Relaxed structures from a DFT study of an adatom of Co on free-standing monolayer 2H-WSe2

They can include metastable forms and reference structures, such as a clean host or a free molecule. Learned potentials proposed many of the starting structures, and made any amorphous part.

A slab (CoSe72W36, charge +2, net moment 3 μB), relaxed in r2SCAN+rVV10:
109
Lattice="19.7951 0 0 -9.8975 17.143 0 0 0 19" pbc="T T F"
Se 6.593 1.909 7.233
Se 9.901 1.905 7.221
Se 13.202 1.905 7.234
Se 4.951 4.754 7.234
Se 8.247 4.759 7.219
Se 11.548 4.764 7.22
Se 14.85 4.755 7.231
Se -3.299 7.617 7.224
Se 0.003 7.607 7.23
Se 3.298 7.613 7.222
Se 6.6 7.619 7.22
Se 9.9 7.618 7.22
Se 13.193 7.616 7.221
Se -4.95 10.477 7.225
Se -1.653 10.474 7.22
Se 1.65 10.477 7.221
Se 4.954 10.476 7.222
Se 8.251 10.478 7.234
Se 11.542 10.482 7.231
Se -3.308 13.341 7.229
Se 0.003 13.334 7.221
Se 3.307 13.337 7.231
Se 6.61 13.341 7.249
Se -1.653 16.191 7.223
Se 1.653 16.195 7.223
Se 4.964 16.196 7.249
Se 0.003 1.88 7.319
Se 3.295 1.9 7.255
Se 16.5 1.904 7.259
Se -1.651 4.746 7.25
Se 1.65 4.748 7.252
Se -6.612 13.339 7.251
Se 9.9 13.335 7.258
Se -8.268 16.203 7.319
Se -4.958 16.197 7.252
Se 8.268 16.2 7.321
W 3.319 0.023 8.943
W 6.609 0.006 8.9
W 9.895 -0.001 8.888
W 13.194 -0.001 8.9
W 16.476 0.024 8.943
W 1.682 2.861 8.942
W 4.949 2.856 8.914
W 8.254 2.858 8.891
W 11.546 2.862 8.891
W 14.841 2.86 8.914
W 18.121 2.86 8.943
W -0.004 5.711 8.912
W 3.309 5.718 8.9
W 6.604 5.717 8.891
W 9.895 5.712 8.886
W 13.198 5.712 8.891
W 16.489 5.72 8.9
W -1.647 8.57 8.89
W 1.651 8.573 8.89
W 4.947 8.569 8.888
W 8.251 8.564 8.891
W 11.546 8.572 8.891
W 14.842 8.569 8.888
W -3.298 11.432 8.89
W -0.003 11.427 8.886
W 3.303 11.424 8.89
W 6.596 11.424 8.9
W 9.897 11.421 8.914
W 13.198 11.418 8.901
W -4.952 14.283 8.912
W -1.647 14.285 8.89
W 1.649 14.29 8.89
W 4.95 14.286 8.911
W 8.259 14.253 8.942
W 11.537 14.261 8.943
W 0 -0.001 9.005
Se 3.327 1.918 10.612
Se 6.615 1.91 10.568
Se 9.901 1.904 10.557
Se 13.18 1.906 10.568
Se 16.469 1.922 10.609
Se 0.003 2.027 10.649
Se -1.668 4.792 10.583
Se 1.666 4.794 10.581
Se 4.963 4.772 10.567
Se 8.251 4.762 10.558
Se 11.544 4.766 10.557
Se 14.838 4.773 10.57
Se -3.302 7.63 10.559
Se 0.003 7.628 10.563
Se 3.301 7.626 10.56
Se 6.599 7.62 10.557
Se 9.9 7.613 10.557
Se 13.194 7.617 10.557
Se -4.94 10.468 10.559
Se -1.649 10.476 10.555
Se 1.647 10.479 10.555
Se 4.945 10.467 10.56
Se 8.241 10.458 10.567
Se 11.552 10.462 10.57
Se -6.58 13.301 10.583
Se -3.289 13.331 10.564
Se 0.003 13.33 10.555
Se 3.289 13.326 10.561
Se 6.579 13.304 10.584
Se 9.899 13.299 10.609
Se -8.14 16.13 10.65
Se 8.142 16.127 10.645
Se -4.91 16.188 10.581
Se -1.64 16.187 10.56
Se 1.64 16.191 10.56
Se 4.916 16.187 10.584
Co 9.896 17.141 11.781

A slab (CoSe72W36, charge +2, net moment 1 μB), relaxed in r2SCAN+rVV10:
109
Lattice="19.7951 0 0 -9.8975 17.143 0 0 0 19" pbc="T T F"
Se 6.592 1.906 7.234
Se 9.899 1.909 7.224
Se 13.204 1.905 7.234
Se 4.95 4.758 7.237
Se 8.25 4.76 7.222
Se 11.546 4.761 7.223
Se 14.848 4.758 7.236
Se -3.302 7.616 7.225
Se 0.001 7.61 7.234
Se 3.302 7.613 7.225
Se 6.597 7.617 7.223
Se 9.899 7.622 7.222
Se 13.197 7.617 7.223
Se -4.95 10.48 7.225
Se -1.649 10.475 7.223
Se 1.649 10.475 7.223
Se 4.952 10.479 7.224
Se 8.254 10.477 7.236
Se 11.541 10.479 7.235
Se -3.31 13.338 7.232
Se 0.001 13.338 7.223
Se 3.31 13.337 7.232
Se -1.65 16.191 7.226
Se 1.652 16.192 7.226
Se 0.001 1.882 7.324
Se 3.299 1.901 7.259
Se 16.498 1.902 7.26
Se -1.648 4.746 7.251
Se 1.648 4.747 7.251
Se -6.609 13.34 7.255
Se 6.609 13.34 7.253
Se 9.898 13.338 7.257
Se -8.271 16.202 7.322
Se -4.96 16.2 7.254
Se 4.963 16.2 7.253
Se 8.271 16.201 7.323
W 3.315 0.021 8.946
W 6.61 0.004 8.903
W 9.898 0.005 8.891
W 13.189 0.002 8.903
W 16.481 0.022 8.945
W 1.684 2.862 8.944
W 4.954 2.86 8.916
W 8.248 2.857 8.894
W 11.55 2.859 8.893
W 14.841 2.861 8.916
W 18.114 2.862 8.945
W -3.301 5.719 8.902
W -0.001 5.713 8.913
W 3.302 5.718 8.903
W 6.607 5.715 8.893
W 9.897 5.718 8.889
W 13.191 5.714 8.893
W -4.95 8.575 8.89
W -1.654 8.57 8.892
W 1.656 8.571 8.892
W 4.949 8.574 8.89
W 8.247 8.564 8.893
W 11.549 8.567 8.893
W -3.297 11.428 8.893
W -0.001 11.433 8.889
W 3.299 11.425 8.892
W 6.598 11.417 8.902
W 9.897 11.429 8.916
W 13.197 11.416 8.902
W -4.949 14.289 8.914
W -1.651 14.284 8.893
W 1.653 14.285 8.893
W 4.949 14.29 8.914
W 8.26 14.255 8.944
W 11.536 14.258 8.944
W 0.001 0.001 9.009
Se 3.33 1.919 10.613
Se 6.614 1.908 10.572
Se 9.899 1.908 10.559
Se 13.183 1.907 10.572
Se 16.467 1.921 10.612
Se 0.001 2.033 10.65
Se -1.665 4.793 10.586
Se 1.665 4.793 10.585
Se 4.961 4.776 10.569
Se 8.255 4.763 10.56
Se 11.541 4.764 10.559
Se 14.836 4.777 10.569
Se -3.305 7.628 10.562
Se 0.001 7.631 10.563
Se 3.305 7.626 10.563
Se 6.597 7.618 10.559
Se 9.899 7.617 10.56
Se 13.198 7.617 10.559
Se -4.941 10.471 10.563
Se -1.646 10.476 10.557
Se 1.646 10.477 10.557
Se 4.942 10.47 10.563
Se 8.244 10.458 10.569
Se 11.55 10.46 10.57
Se -6.578 13.302 10.583
Se -3.292 13.327 10.566
Se 0.001 13.334 10.558
Se 3.292 13.326 10.565
Se 6.578 13.302 10.583
Se 9.898 13.303 10.614
Se -4.911 16.191 10.585
Se -1.638 16.187 10.562
Se 1.639 16.189 10.562
Se 4.914 16.191 10.585
Se -8.14 16.126 10.653
Se 8.141 16.124 10.651
Co -0.001 0.003 11.778

A slab (CoSe72W36, charge +1, net moment 2 μB), relaxed in r2SCAN+rVV10:
109
Lattice="19.7951 0 0 -9.8975 17.143 0 0 0 19" pbc="T T F"
Se 6.595 1.908 7.248
Se 9.898 1.907 7.236
Se 13.201 1.908 7.248
Se 4.95 4.757 7.248
Se 8.249 4.762 7.235
Se 11.547 4.762 7.235
Se 14.846 4.757 7.248
Se -3.299 7.616 7.238
Se 0.001 7.609 7.246
Se 3.3 7.616 7.238
Se 6.601 7.618 7.236
Se 9.898 7.619 7.235
Se 13.196 7.618 7.236
Se -4.951 10.477 7.238
Se -1.65 10.475 7.236
Se 1.651 10.475 7.236
Se 4.952 10.477 7.238
Se 8.253 10.478 7.248
Se 11.543 10.478 7.248
Se -3.307 13.338 7.245
Se 0.001 13.335 7.236
Se 3.308 13.338 7.245
Se -1.651 16.192 7.238
Se 1.652 16.192 7.238
Se 0.001 1.881 7.333
Se 3.298 1.904 7.27
Se 16.498 1.904 7.27
Se -1.65 4.749 7.265
Se 1.651 4.749 7.265
Se -6.609 13.339 7.265
Se 6.61 13.339 7.265
Se 9.898 13.335 7.27
Se -8.268 16.202 7.333
Se -4.959 16.198 7.265
Se 4.96 16.198 7.265
Se 8.269 16.202 7.333
W 6.608 0.003 8.913
W 9.898 0.002 8.902
W 13.188 0.003 8.913
W 4.955 2.86 8.927
W 8.252 2.861 8.905
W 11.545 2.86 8.905
W 14.842 2.86 8.927
W 0.001 5.713 8.924
W 3.307 5.721 8.913
W 6.603 5.715 8.905
W 9.898 5.714 8.901
W 13.193 5.715 8.905
W 16.489 5.721 8.913
W -4.95 8.57 8.902
W -1.651 8.571 8.904
W 1.652 8.572 8.904
W 4.951 8.57 8.902
W 8.25 8.567 8.905
W 11.546 8.567 8.905
W -3.299 11.427 8.904
W 0.001 11.428 8.901
W 3.3 11.427 8.904
W 6.597 11.419 8.913
W 9.898 11.423 8.927
W 13.199 11.419 8.913
W -4.95 14.286 8.924
W -1.648 14.287 8.904
W 1.649 14.287 8.904
W 4.951 14.286 8.924
W 0.001 0 9.015
W 3.319 0.023 8.954
W 16.477 0.023 8.954
W 1.68 2.862 8.954
W 18.116 2.862 8.954
W 8.259 14.257 8.954
W 11.537 14.257 8.954
Se 3.328 1.921 10.62
Se 6.616 1.909 10.58
Se 9.898 1.906 10.569
Se 13.18 1.909 10.58
Se 16.468 1.921 10.62
Se -1.667 4.795 10.593
Se 1.668 4.795 10.593
Se 4.961 4.775 10.58
Se 8.253 4.764 10.57
Se 11.543 4.764 10.57
Se 14.835 4.775 10.58
Se -3.302 7.629 10.573
Se 0.001 7.63 10.575
Se 3.304 7.629 10.573
Se 6.6 7.619 10.57
Se 9.898 7.614 10.57
Se 13.196 7.618 10.57
Se -4.942 10.468 10.573
Se -1.647 10.477 10.568
Se 1.648 10.477 10.568
Se 4.943 10.468 10.573
Se 8.243 10.459 10.58
Se 11.553 10.459 10.58
Se -6.578 13.302 10.593
Se -3.289 13.328 10.575
Se 0.001 13.331 10.568
Se 3.29 13.328 10.575
Se 6.579 13.302 10.593
Se 9.898 13.3 10.62
Se -4.911 16.19 10.593
Se -1.639 16.189 10.572
Se 1.64 16.189 10.573
Se 4.912 16.19 10.593
Se 0.001 2.035 10.66
Se -8.134 16.125 10.659
Se 8.136 16.126 10.659
Co 0.001 0 11.765

A slab (CoSe72W36, net moment 1 μB), relaxed in r2SCAN+rVV10:
109
Lattice="19.7951 0 0 -9.8975 17.143 0 0 0 19" pbc="T T F"
Se 6.589 1.905 7.341
Se 9.896 1.905 7.331
Se 13.201 1.907 7.34
Se 4.944 4.753 7.341
Se 8.245 4.76 7.331
Se 11.546 4.761 7.33
Se 14.846 4.759 7.338
Se -3.298 7.619 7.329
Se 0.001 7.614 7.335
Se 3.299 7.618 7.33
Se 6.598 7.616 7.331
Se 9.897 7.618 7.33
Se 13.196 7.618 7.329
Se -4.948 10.477 7.329
Se -1.648 10.477 7.328
Se 1.653 10.477 7.329
Se 4.952 10.478 7.331
Se 8.253 10.478 7.34
Se 11.544 10.477 7.338
Se -3.303 13.336 7.335
Se 0.003 13.335 7.329
Se 3.309 13.339 7.338
Se -1.65 16.191 7.33
Se 1.653 16.192 7.331
Se -0.006 1.886 7.405
Se 3.289 1.899 7.363
Se 16.497 1.905 7.358
Se -1.649 4.755 7.35
Se 1.647 4.752 7.353
Se -6.603 13.337 7.35
Se 6.611 13.342 7.352
Se 9.899 13.333 7.358
Se -8.267 16.194 7.405
Se -4.959 16.193 7.353
Se 4.962 16.197 7.352
Se 8.278 16.208 7.424
W 3.308 0.007 9.037
W 6.606 -0.001 9.003
W 9.898 -0.001 8.995
W 13.191 0.001 9.003
W 16.479 0.029 9.035
W 1.66 2.86 9.037
W 4.946 2.855 9.018
W 8.247 2.857 8.998
W 11.544 2.859 8.997
W 14.844 2.862 9.016
W 18.12 2.867 9.036
W -3.305 5.723 9.002
W -0.001 5.718 9.012
W 3.303 5.721 9.003
W 6.598 5.713 8.998
W 9.896 5.713 8.995
W 13.193 5.715 8.997
W -4.948 8.571 8.993
W -1.649 8.574 8.995
W 1.651 8.574 8.996
W 4.949 8.572 8.995
W 8.248 8.567 8.997
W 11.547 8.568 8.997
W -6.594 11.419 9.002
W -3.297 11.427 8.995
W 0.002 11.43 8.993
W 3.301 11.428 8.996
W 6.597 11.423 9.003
W 9.901 11.423 9.015
W -4.946 14.283 9.012
W -1.646 14.285 8.996
W 1.651 14.287 8.996
W 4.953 14.288 9.013
W 8.265 14.256 9.035
W 11.543 14.258 9.036
W 0.029 0.017 9.091
Se 3.307 1.909 10.704
Se 6.606 1.904 10.67
Se 9.896 1.904 10.661
Se 13.185 1.907 10.669
Se 16.477 1.92 10.705
Se -1.665 4.793 10.68
Se 1.662 4.788 10.678
Se 4.952 4.769 10.67
Se 8.248 4.762 10.662
Se 11.543 4.763 10.661
Se 14.838 4.774 10.669
Se -3.301 7.629 10.662
Se 0.001 7.63 10.665
Se 3.301 7.628 10.663
Se 6.597 7.618 10.661
Se 9.897 7.615 10.661
Se 13.197 7.619 10.66
Se -4.941 10.47 10.662
Se -1.646 10.478 10.659
Se 1.65 10.478 10.66
Se 4.945 10.471 10.664
Se 8.244 10.464 10.669
Se 11.554 10.463 10.669
Se -6.579 13.304 10.68
Se -3.289 13.328 10.665
Se 0.002 13.332 10.66
Se 3.295 13.331 10.665
Se 6.588 13.31 10.68
Se 9.901 13.308 10.705
Se -4.92 16.187 10.678
Se -1.641 16.187 10.663
Se 1.643 16.189 10.664
Se 4.924 16.193 10.68
Se -0.015 2.045 10.783
Se -8.134 16.107 10.782
Se 8.146 16.131 10.768
Co 0.04 0.023 11.672

A slab (CoSe72W36, net moment 3 μB), relaxed in r2SCAN+rVV10:
109
Lattice="19.7951 0 0 -9.8975 17.143 0 0 0 19" pbc="T T F"
Se 0 1.905 6.983
Se 3.3 1.908 6.982
Se 6.6 1.905 6.983
Se 9.898 1.905 6.984
Se 13.197 1.908 6.984
Se 16.497 1.905 6.985
Se -1.65 4.762 6.984
Se 1.652 4.761 6.983
Se 4.95 4.762 6.983
Se 8.249 4.762 6.982
Se 11.547 4.762 6.985
Se 14.844 4.761 6.984
Se -3.299 7.616 6.987
Se 0 7.616 6.986
Se 3.299 7.619 6.983
Se 6.599 7.618 6.981
Se 9.898 7.618 6.982
Se 13.197 7.619 6.983
Se -4.948 10.476 6.984
Se -1.649 10.475 6.985
Se 1.649 10.476 6.984
Se 4.948 10.476 6.982
Se 8.248 10.475 6.981
Se 11.548 10.475 6.981
Se -6.599 13.334 6.984
Se -3.299 13.334 6.984
Se 0.001 13.334 6.984
Se 3.302 13.335 6.985
Se 6.601 13.331 6.981
Se 9.896 13.331 6.981
Se -8.247 16.19 6.982
Se -4.95 16.192 6.985
Se -1.649 16.191 6.984
Se 1.653 16.193 6.986
Se 4.95 16.191 6.984
Se 8.249 16.191 6.982
W 3.296 0.004 8.65
W 6.599 0.001 8.649
W 9.898 0.001 8.649
W 16.496 -0.002 8.649
W -1.648 2.86 8.65
W 1.655 2.859 8.644
W 4.952 2.857 8.648
W 8.249 2.858 8.648
W 11.546 2.857 8.65
W 14.842 2.86 8.646
W 3.301 5.716 8.648
W 6.6 5.715 8.647
W 9.897 5.715 8.648
W 13.196 5.717 8.65
W -4.95 8.571 8.65
W 1.65 8.571 8.649
W 4.949 8.571 8.647
W 8.248 8.57 8.646
W 11.547 8.571 8.648
W -6.599 11.428 8.648
W -3.299 11.429 8.649
W 0 11.429 8.649
W 3.3 11.429 8.648
W 6.598 11.426 8.646
W 9.899 11.425 8.646
W -4.949 14.286 8.649
W -1.649 14.286 8.649
W 1.651 14.286 8.65
W 4.954 14.286 8.649
W 8.249 14.28 8.642
W 11.544 14.286 8.648
W -9.895 17.141 8.647
W 13.201 0.004 8.651
W 0.002 5.71 8.651
W 16.494 5.71 8.652
W -1.649 8.571 8.65
Se -0.018 1.893 10.331
Se 3.303 1.908 10.315
Se 6.6 1.905 10.314
Se 9.897 1.905 10.315
Se 13.195 1.908 10.317
Se 16.517 1.893 10.332
Se -1.649 4.763 10.321
Se 1.654 4.762 10.316
Se 4.951 4.763 10.312
Se 8.248 4.763 10.313
Se 11.546 4.763 10.314
Se 14.842 4.763 10.317
Se -3.3 7.618 10.314
Se 0.001 7.617 10.314
Se 3.301 7.62 10.314
Se 6.599 7.619 10.312
Se 9.897 7.619 10.313
Se 13.195 7.62 10.315
Se -4.949 10.477 10.313
Se -1.649 10.477 10.315
Se 1.65 10.476 10.313
Se 4.949 10.475 10.312
Se 8.248 10.474 10.311
Se 11.547 10.475 10.313
Se -6.6 13.333 10.312
Se -3.299 13.334 10.314
Se 0.001 13.334 10.314
Se 3.302 13.334 10.313
Se 6.601 13.329 10.314
Se 9.897 13.329 10.313
Se -8.247 16.189 10.319
Se -4.95 16.192 10.312
Se -1.649 16.191 10.314
Se 1.652 16.192 10.314
Se 4.95 16.189 10.319
Se 8.25 16.211 10.33
Co 18.148 0.937 12.019

A slab (CoSe72W36, net moment 1 μB), relaxed in HSE06:
109
Lattice="19.7233 0 0 -9.8616 17.0809 0 0 0 19" pbc="T T F"
Se 6.562 1.897 7.238
Se 9.862 1.895 7.224
Se 13.162 1.897 7.238
Se 4.927 4.737 7.232
Se 8.217 4.737 7.222
Se 11.508 4.737 7.222
Se 14.798 4.736 7.231
Se -3.286 7.594 7.221
Se 0.001 7.59 7.227
Se 3.287 7.594 7.221
Se 6.573 7.583 7.219
Se 9.862 7.582 7.218
Se 13.152 7.583 7.219
Se -4.932 10.438 7.22
Se -1.644 10.442 7.22
Se 1.645 10.442 7.22
Se 4.933 10.438 7.22
Se 8.218 10.427 7.226
Se 11.507 10.427 7.226
Se -6.582 13.284 7.234
Se -3.298 13.292 7.231
Se 0.001 13.29 7.221
Se 3.299 13.292 7.231
Se 6.583 13.284 7.234
Se 9.862 13.256 7.237
Se -1.649 16.134 7.226
Se 1.65 16.134 7.226
Se 0.001 1.919 7.272
Se 3.272 1.894 7.261
Se 16.453 1.894 7.261
Se -1.643 4.741 7.252
Se 1.645 4.741 7.252
Se -8.268 16.137 7.333
Se -4.955 16.14 7.251
Se 4.956 16.139 7.25
Se 8.27 16.138 7.334
W 3.296 0.017 8.937
W 9.862 -0.001 8.886
W 16.428 0.017 8.936
W 8.22 2.844 8.888
W 11.505 2.844 8.888
W -1.646 2.859 8.937
W 1.648 2.859 8.937
W 4.925 2.851 8.909
W 14.8 2.851 8.908
W -3.296 5.708 8.893
W 0.001 5.708 8.904
W 3.297 5.708 8.893
W 6.575 5.689 8.885
W 9.862 5.687 8.881
W 13.149 5.689 8.885
W -4.93 8.54 8.881
W -1.643 8.546 8.884
W 1.645 8.546 8.884
W 4.932 8.54 8.881
W 8.218 8.526 8.881
W 11.507 8.526 8.881
W -6.57 11.379 8.889
W -3.288 11.386 8.883
W 0.001 11.391 8.881
W 3.29 11.386 8.883
W 6.571 11.379 8.889
W 9.862 11.362 8.897
W -4.94 14.234 8.904
W -1.643 14.235 8.886
W 1.644 14.235 8.886
W 4.941 14.234 8.904
W 8.236 14.155 8.917
W 11.488 14.155 8.917
W -3.287 17.078 8.897
W 3.288 17.078 8.897
W 0.001 0.123 8.992
Se 9.862 1.895 10.549
Se 8.221 4.742 10.546
Se 11.504 4.742 10.546
Se -3.29 7.607 10.548
Se 3.291 7.607 10.549
Se 6.573 7.587 10.544
Se 9.862 7.581 10.543
Se 13.151 7.587 10.544
Se -4.927 10.431 10.546
Se -1.642 10.444 10.544
Se 1.643 10.444 10.544
Se 4.928 10.431 10.546
Se 8.211 10.412 10.549
Se 11.513 10.412 10.549
Se -3.283 13.281 10.549
Se 0.001 13.285 10.546
Se 3.284 13.281 10.549
Se 3.301 1.911 10.596
Se 6.582 1.898 10.556
Se 13.143 1.898 10.555
Se 16.424 1.91 10.595
Se -1.661 4.789 10.567
Se 1.662 4.789 10.567
Se 4.938 4.756 10.558
Se 14.787 4.756 10.558
Se 0.001 7.612 10.553
Se 9.862 13.221 10.59
Se -6.561 13.253 10.572
Se 6.562 13.253 10.572
Se -8.145 16.058 10.619
Se -4.91 16.128 10.571
Se -1.638 16.129 10.551
Se 1.639 16.129 10.551
Se 4.912 16.128 10.571
Se 8.148 16.059 10.618
Se 0.001 2.091 10.69
Co 0.003 0.072 11.782

A slab (CoSe72W36, net moment 3 μB), relaxed in HSE06:
109
Lattice="19.7233 0 0 -9.8616 17.0809 0 0 0 19" pbc="T T F"
Se -0.001 1.897 6.931
Se 3.288 1.901 6.929
Se 6.576 1.898 6.93
Se 9.862 1.898 6.931
Se 13.15 1.901 6.932
Se 16.439 1.898 6.932
Se -1.644 4.744 6.933
Se 1.646 4.743 6.93
Se 4.932 4.745 6.93
Se 8.219 4.744 6.929
Se 11.505 4.745 6.931
Se 14.79 4.744 6.932
Se -3.288 7.589 6.933
Se -0.001 7.589 6.933
Se 3.287 7.592 6.929
Se 6.574 7.59 6.928
Se 9.861 7.59 6.928
Se 13.149 7.592 6.93
Se -4.93 10.438 6.931
Se -1.643 10.438 6.932
Se 1.643 10.438 6.931
Se 4.93 10.437 6.928
Se 8.218 10.436 6.928
Se 11.506 10.437 6.928
Se -6.575 13.285 6.931
Se -3.287 13.285 6.931
Se 0.001 13.286 6.931
Se 3.289 13.287 6.932
Se 6.578 13.283 6.928
Se 9.86 13.282 6.927
Se -8.218 16.132 6.931
Se -4.932 16.133 6.932
Se -1.643 16.132 6.931
Se 1.647 16.134 6.933
Se 4.933 16.133 6.931
Se 8.219 16.134 6.929
W 0 0 8.594
W 3.286 0.004 8.593
W 6.575 0.001 8.592
W 9.862 0 8.593
W 13.152 0.004 8.594
W 16.439 0 8.595
W -1.642 2.846 8.596
W 1.647 2.849 8.588
W 4.934 2.847 8.591
W 8.219 2.847 8.592
W 11.504 2.847 8.593
W 14.791 2.849 8.59
W 0.003 5.69 8.594
W 3.289 5.695 8.591
W 6.576 5.694 8.59
W 9.861 5.694 8.591
W 13.147 5.695 8.593
W 16.433 5.69 8.595
W -4.932 8.54 8.593
W -1.644 8.54 8.594
W 1.644 8.54 8.592
W 4.931 8.54 8.59
W 8.218 8.539 8.59
W 11.504 8.54 8.591
W -6.575 11.386 8.591
W -3.287 11.387 8.593
W 0 11.388 8.593
W 3.287 11.387 8.591
W 6.574 11.384 8.589
W 9.862 11.384 8.589
W -4.931 14.234 8.592
W -1.643 14.234 8.593
W 1.645 14.235 8.593
W 4.936 14.233 8.592
W 8.219 14.23 8.585
W 11.502 14.232 8.592
Se -0.016 1.886 10.271
Se 3.29 1.901 10.255
Se 6.576 1.898 10.254
Se 9.861 1.898 10.255
Se 13.147 1.901 10.256
Se 16.455 1.887 10.272
Se -1.643 4.747 10.259
Se 1.649 4.745 10.255
Se 4.933 4.745 10.252
Se 8.218 4.745 10.253
Se 11.503 4.746 10.253
Se 14.788 4.746 10.257
Se -3.288 7.591 10.254
Se 0.001 7.591 10.254
Se 3.288 7.592 10.253
Se 6.575 7.591 10.252
Se 9.86 7.591 10.253
Se 13.147 7.593 10.254
Se -4.931 10.439 10.254
Se -1.643 10.439 10.255
Se 1.644 10.438 10.253
Se 4.931 10.437 10.252
Se 8.218 10.436 10.25
Se 11.504 10.437 10.253
Se -6.576 13.284 10.252
Se -3.287 13.286 10.254
Se 0.001 13.286 10.254
Se 3.29 13.285 10.253
Se 6.578 13.28 10.253
Se 9.861 13.28 10.253
Se -8.215 16.129 10.256
Se -4.932 16.133 10.253
Se -1.643 16.132 10.254
Se 1.645 16.133 10.254
Se 4.93 16.13 10.258
Se 8.22 16.15 10.269
Co 18.082 0.941 12.073

A slab (CoSe72W36, charge +2, net moment 1 μB), relaxed in HSE06:
109
Lattice="19.7233 0 0 -9.8616 17.0809 0 0 0 19" pbc="T T F"
Se 6.57 1.898 7.147
Se 9.863 1.901 7.139
Se 13.155 1.897 7.147
Se 8.221 4.742 7.138
Se 11.504 4.743 7.138
Se 14.794 4.742 7.15
Se -3.289 7.587 7.14
Se 0.001 7.584 7.148
Se 3.291 7.587 7.14
Se 6.574 7.589 7.139
Se 9.863 7.593 7.137
Se 13.151 7.589 7.139
Se -4.931 10.441 7.14
Se -1.642 10.435 7.139
Se 1.643 10.436 7.139
Se 4.934 10.441 7.14
Se 8.224 10.438 7.149
Se 11.501 10.439 7.149
Se -3.296 13.287 7.146
Se 0.001 13.288 7.138
Se 3.297 13.287 7.146
Se -1.643 16.131 7.142
Se 1.645 16.132 7.142
Se 0.001 1.884 7.217
Se 3.289 1.895 7.168
Se 16.436 1.896 7.168
Se -1.642 4.732 7.161
Se 1.643 4.733 7.162
Se 4.932 4.742 7.15
Se -6.581 13.287 7.164
Se 6.583 13.288 7.164
Se 9.863 13.288 7.165
Se -8.232 16.138 7.215
Se -4.938 16.139 7.163
Se 4.94 16.139 7.162
Se 8.233 16.138 7.215
W 3.302 0.016 8.846
W 6.584 0.002 8.813
W 9.862 0.004 8.803
W 13.141 0.001 8.813
W 16.422 0.016 8.846
W 4.937 2.849 8.823
W 8.217 2.846 8.805
W 11.508 2.846 8.805
W 14.787 2.85 8.823
W 1.673 2.852 8.846
W 18.053 2.852 8.846
W -3.287 5.696 8.813
W 0 5.691 8.822
W 3.289 5.696 8.813
W 6.582 5.693 8.805
W 9.862 5.697 8.802
W 13.143 5.692 8.805
W -4.931 8.543 8.803
W -1.648 8.538 8.804
W 1.65 8.539 8.804
W 4.932 8.543 8.803
W 8.218 8.533 8.805
W 11.508 8.535 8.805
W -3.285 11.385 8.804
W 0 11.39 8.801
W 3.287 11.383 8.804
W 6.575 11.377 8.813
W 9.863 11.387 8.823
W 13.15 11.376 8.813
W -4.929 14.237 8.822
W -1.645 14.231 8.804
W 1.647 14.232 8.804
W 4.931 14.238 8.822
W 8.227 14.208 8.846
W 11.498 14.209 8.846
W 0.001 0 8.888
Se 3.315 1.91 10.509
Se 6.588 1.899 10.478
Se 9.863 1.9 10.468
Se 13.137 1.898 10.478
Se 16.41 1.911 10.508
Se 0.001 1.986 10.523
Se 8.224 4.744 10.468
Se 11.5 4.745 10.468
Se -1.655 4.77 10.49
Se 1.656 4.77 10.49
Se 4.942 4.757 10.475
Se 14.784 4.757 10.476
Se -3.292 7.598 10.471
Se 0.001 7.602 10.471
Se 3.293 7.598 10.471
Se 6.574 7.59 10.468
Se 9.863 7.589 10.469
Se 13.151 7.589 10.468
Se -4.923 10.433 10.471
Se -1.639 10.437 10.466
Se 1.641 10.438 10.466
Se 4.926 10.433 10.471
Se 8.216 10.422 10.476
Se 11.509 10.423 10.476
Se -6.556 13.258 10.486
Se -3.28 13.278 10.473
Se 0.001 13.285 10.467
Se 3.282 13.278 10.473
Se 6.557 13.259 10.487
Se 9.863 13.258 10.511
Se -8.142 16.086 10.526
Se -4.899 16.132 10.489
Se -1.633 16.128 10.47
Se 1.634 16.129 10.47
Se 4.901 16.132 10.489
Se 8.144 16.085 10.525
Co 0 0.001 11.863
